Relaxed structures from a DFT study of the aqueous cleavage of the Ge-Si bond of Ge(SiH3)(OH)2-SiH3 (a cluster model of SiGe) by OH⁻ with N(CH3)4⁺; 3 further explicit waters, its parts already together

They can include metastable forms and fragments. Learned potentials proposed many of the starting structures.

The reactants' complex (4 C, 1 Ge, 27 H, 1 N, 6 O and 2 Si atoms, singlet), relaxed in B3LYP-D4 in a continuum of water:
41
pbc="F F F"
O 1.152 0.67 3.599
Ge 0.264 0.931 1.98
O 1.253 0.191 0.722
Si -1.791 -0.255 2.409
Si 0.104 3.315 1.646
O 1.726 -2.086 3.619
C -2.298 -0.627 -3.541
N -1.353 -0.516 -2.383
C -1.692 -1.557 -1.359
C -1.473 0.847 -1.77
C 0.053 -0.729 -2.86
O 1.272 -2.415 0.855
O 3.822 0.007 1.435
O 2.021 1.833 -1.189
H 2.002 1.139 3.613
H 2.074 -2.7 0.393
H -2.283 0.069 3.774
H -2.824 0.153 1.423
H -1.582 -1.722 2.305
H 1.463 3.913 1.576
H -0.637 3.944 2.771
H -0.619 3.606 0.381
H 1.556 -1.119 3.68
H -2.197 -1.628 -3.979
H -3.319 -0.472 -3.173
H -2.036 0.141 -4.278
H -2.713 -1.378 -1.003
H -0.976 -1.476 -0.534
H -1.617 -2.545 -1.829
H -0.771 0.911 -0.933
H -2.502 0.982 -1.42
H -1.224 1.594 -2.533
H 0.726 -0.652 -1.999
H 0.29 0.044 -3.6
H 0.118 -1.726 -3.311
H 1.255 -1.405 0.752
H 1.592 -2.284 2.664
H 2.854 0.087 1.185
H 3.823 -0.615 2.176
H 2.76 2.326 -0.806
H 1.725 1.207 -0.457

The products' complex (4 C, 1 Ge, 27 H, 1 N, 6 O and 2 Si atoms, singlet), relaxed in B3LYP-D4 in a continuum of water:
41
pbc="F F F"
O 1.438 0.56 -2.171
Ge -0.226 1.333 -2.199
O 0.211 2.563 -3.48
Si -1.893 -0.202 -2.998
Si 0.426 -3.687 -1.753
O 1.188 3.413 0.668
C -0.986 -1.193 1.228
N 0.121 -0.715 2.117
C 1.376 -0.561 1.311
C -0.254 0.609 2.712
C 0.349 -1.711 3.213
O -0.599 2.127 -0.703
O -2.997 1.695 0.277
O 3.248 2.08 -0.666
H 1.413 -0.323 -1.77
H -0.464 3.257 -3.541
H -2.252 -1.155 -1.922
H -1.372 -0.945 -4.172
H -3.094 0.575 -3.395
H 0.602 -2.258 -2.104
H -1.008 -3.953 -1.486
H 1.222 -3.995 -0.539
H 0.48 2.934 0.115
H -0.709 -2.174 0.826
H -1.119 -0.469 0.419
H -1.903 -1.273 1.824
H 1.193 0.179 0.525
H 2.178 -0.222 1.976
H 1.627 -1.533 0.87
H -0.42 1.32 1.896
H 0.569 0.948 3.353
H -1.17 0.479 3.3
H 1.158 -1.343 3.855
H -0.579 -1.815 3.788
H 0.627 -2.67 2.76
H 1.126 4.343 0.408
H 0.889 -4.533 -2.881
H -3.582 2.32 -0.175
H -2.083 1.868 -0.115
H 2.6 2.611 -0.147
H 2.669 1.517 -1.227

An intermediate (4 C, 1 Ge, 27 H, 1 N, 6 O and 2 Si atoms, singlet), relaxed in B3LYP-D4 in a continuum of water:
41
pbc="F F F"
O -1.315 -1.749 2.774
Ge -0.743 -1.605 1.006
O -0.713 0.366 1.261
Si -2.503 -1.561 -0.631
Si 1.616 -1.666 0.563
O -0.655 -3.645 0.925
C -1.119 2.308 -1.944
N 0.326 2.124 -2.299
C 0.587 0.675 -2.577
C 0.65 2.933 -3.519
C 1.184 2.577 -1.155
O 0.826 -0.939 4.358
O 0.552 -4.659 3.092
O 1.119 1.425 2.845
H -1.45 -2.689 2.972
H -1.591 0.711 1.479
H -3.413 -2.726 -0.454
H -3.314 -0.316 -0.547
H -1.926 -1.639 -2
H 1.85 -2.255 -0.784
H 2.307 -2.523 1.56
H 2.248 -0.322 0.583
H -1.535 -4.049 0.896
H -1.332 1.718 -1.046
H -1.297 3.373 -1.754
H -1.73 1.96 -2.785
H 0.325 0.1 -1.684
H 1.65 0.549 -2.815
H -0.036 0.363 -3.423
H 0.01 2.592 -4.342
H 0.457 3.989 -3.297
H 1.707 2.78 -3.767
H 0.937 1.973 -0.275
H 0.976 3.636 -0.964
H 2.235 2.437 -1.433
H 1.023 -0.08 3.924
H 0.048 -1.268 3.848
H 0.108 -4.28 2.279
H 0.811 -3.88 3.607
H 0.72 2.191 3.284
H 0.401 1.068 2.236

An intermediate (4 C, 1 Ge, 27 H, 1 N, 6 O and 2 Si atoms, singlet), relaxed in B3LYP-D4 in a continuum of water:
41
pbc="F F F"
O -0.694 -2.134 -0.034
Ge -2.015 -1.057 -0.566
O -2.017 0.447 0.423
Si -1.966 -0.724 -2.935
Si -1.109 2.953 -1.503
O -3.49 -1.95 0.026
C 1.833 0.121 -1.4
N 2.535 0.641 -0.181
C 3.763 -0.177 0.076
C 2.922 2.072 -0.402
C 1.613 0.55 0.998
O -1.204 0.371 3.013
O -3.347 -3.157 2.488
O -0.7 -2.335 2.69
H -0.648 -2.221 0.956
H -1.724 1.244 -0.141
H -2.295 -2.022 -3.575
H -2.985 0.292 -3.279
H -0.611 -0.284 -3.331
H -2.161 3.912 -2.056
H -0.36 2.723 -2.812
H -0.166 4.014 -0.937
H -4.308 -1.441 -0.1
H 2.511 0.21 -2.257
H 1.563 -0.926 -1.227
H 0.93 0.722 -1.56
H 4.264 0.216 0.969
H 4.422 -0.099 -0.797
H 3.46 -1.219 0.235
H 2.013 2.654 -0.589
H 3.432 2.437 0.498
H 3.593 2.121 -1.268
H 0.721 1.149 0.786
H 1.335 -0.499 1.143
H 2.136 0.935 1.881
H -0.423 0.935 3.118
H -1.471 0.469 2.063
H -3.475 -4.108 2.355
H -3.45 -2.756 1.591
H -0.81 -1.379 2.906
H -1.615 -2.698 2.734
